Relaxed crystal structures

Ti2WN4 (Cmmm), relaxed in r2SCAN:
{"group": "Cmmm", "cell": {"a": 5.973, "b": 8.372, "c": 2.985}, "sites": [["W", "2a", 0, 0, 0], ["Ti", "4f", 0.25, 0.25, 0.5], ["N", "4h", 0.2307, 0, 0.5], ["N", "4i", 0, 0.2473, 0]]}

Ca4P2S (Cmmm), relaxed in r2SCAN:
{"group": "Cmmm", "cell": {"a": 8.51, "b": 11.29, "c": 4.168}, "sites": [["S", "2a", 0, 0, 0], ["P", "4f", 0.25, 0.25, 0.5], ["Ca", "4h", 0.2122, 0, 0.5], ["Ca", "4i", 0, 0.243, 0]]}

Ca4SiS2 (Cmmm), relaxed in r2SCAN:
{"group": "Cmmm", "cell": {"a": 8.255, "b": 11.922, "c": 4.024}, "sites": [["Si", "2a", 0, 0, 0], ["S", "4f", 0.25, 0.25, 0.5], ["Ca", "4h", 0.245, 0, 0.5], ["Ca", "4i", 0, 0.2388, 0]]}

Mn4N3 (Cmmm), relaxed in r2SCAN:
{"group": "Cmmm", "cell": {"a": 5.957, "b": 8.016, "c": 2.967}, "sites": [["N", "2a", 0, 0, 0], ["N", "4f", 0.25, 0.25, 0.5], ["Mn", "4h", 0.2427, 0, 0.5], ["Mn", "4i", 0, 0.2504, 0]]}

Nb4C3 (Cmmm), relaxed in r2SCAN:
{"group": "Cmmm", "cell": {"a": 6.248, "b": 8.944, "c": 3.15}, "sites": [["C", "2a", 0, 0, 0], ["C", "4f", 0.25, 0.25, 0.5], ["Nb", "4h", 0.2441, 0, 0.5], ["Nb", "4i", 0, 0.2436, 0]]}

Sc2HfS4 (Cmmm), relaxed in PBEsol:
{"group": "Cmmm", "cell": {"a": 7.295, "b": 10.122, "c": 3.585}, "sites": [["Hf", "2a", 0, 0, 0], ["Sc", "4f", 0.25, 0.25, 0.5], ["S", "4h", 0.2494, 0, 0.5], ["S", "4i", 0, 0.2555, 0]]}

Zr3P2S2 (Cmmm), relaxed in r2SCAN:
{"group": "Cmmm", "cell": {"a": 7.427, "b": 10.372, "c": 3.697}, "sites": [["Zr", "2a", 0, 0, 0], ["Zr", "4f", 0.25, 0.25, 0.5], ["S", "4h", 0.2474, 0, 0.5], ["P", "4i", 0, 0.2573, 0]]}

Ti2W2C3 (Cmmm), relaxed in PBEsol:
{"group": "Cmmm", "cell": {"a": 5.996, "b": 8.483, "c": 3.022}, "sites": [["C", "2a", 0, 0, 0], ["C", "4f", 0.25, 0.25, 0.5], ["W", "4h", 0.2488, 0, 0.5], ["Ti", "4i", 0, 0.2477, 0]]}

Ti2Mo2N3 (Cmmm), relaxed in PBEsol:
{"group": "Cmmm", "cell": {"a": 5.939, "b": 8.335, "c": 2.948}, "sites": [["N", "2a", 0, 0, 0], ["N", "4f", 0.25, 0.25, 0.5], ["Mo", "4h", 0.2675, 0, 0.5], ["Ti", "4i", 0, 0.2496, 0]]}

Ti3O4 (Cmmm), relaxed in r2SCAN:
{"group": "Cmmm", "cell": {"a": 5.834, "b": 8.124, "c": 3.006}, "sites": [["Ti", "2a", 0, 0, 0], ["Ti", "4f", 0.25, 0.25, 0.5], ["O", "4h", 0.2347, 0, 0.5], ["O", "4i", 0, 0.2571, 0]]}

ScTi2O4 (Cmmm), relaxed in PBEsol:
{"group": "Cmmm", "cell": {"a": 5.825, "b": 8.157, "c": 3.062}, "sites": [["Sc", "2a", 0, 0, 0], ["Ti", "4f", 0.25, 0.25, 0.5], ["O", "4h", 0.242, 0, 0.5], ["O", "4i", 0, 0.2575, 0]]}

Hf3P2S2 (Cmmm), relaxed in PBEsol:
{"group": "Cmmm", "cell": {"a": 7.305, "b": 10.114, "c": 3.6}, "sites": [["Hf", "2a", 0, 0, 0], ["Hf", "4f", 0.25, 0.25, 0.5], ["S", "4h", 0.2508, 0, 0.5], ["P", "4i", 0, 0.2604, 0]]}

TiV2O4 (Cmmm), relaxed in r2SCAN:
{"group": "Cmmm", "cell": {"a": 6.008, "b": 8.301, "c": 2.992}, "sites": [["Ti", "2a", 0, 0, 0], ["V", "4f", 0.25, 0.25, 0.5], ["O", "4h", 0.2189, 0, 0.5], ["O", "4i", 0, 0.2399, 0]]}
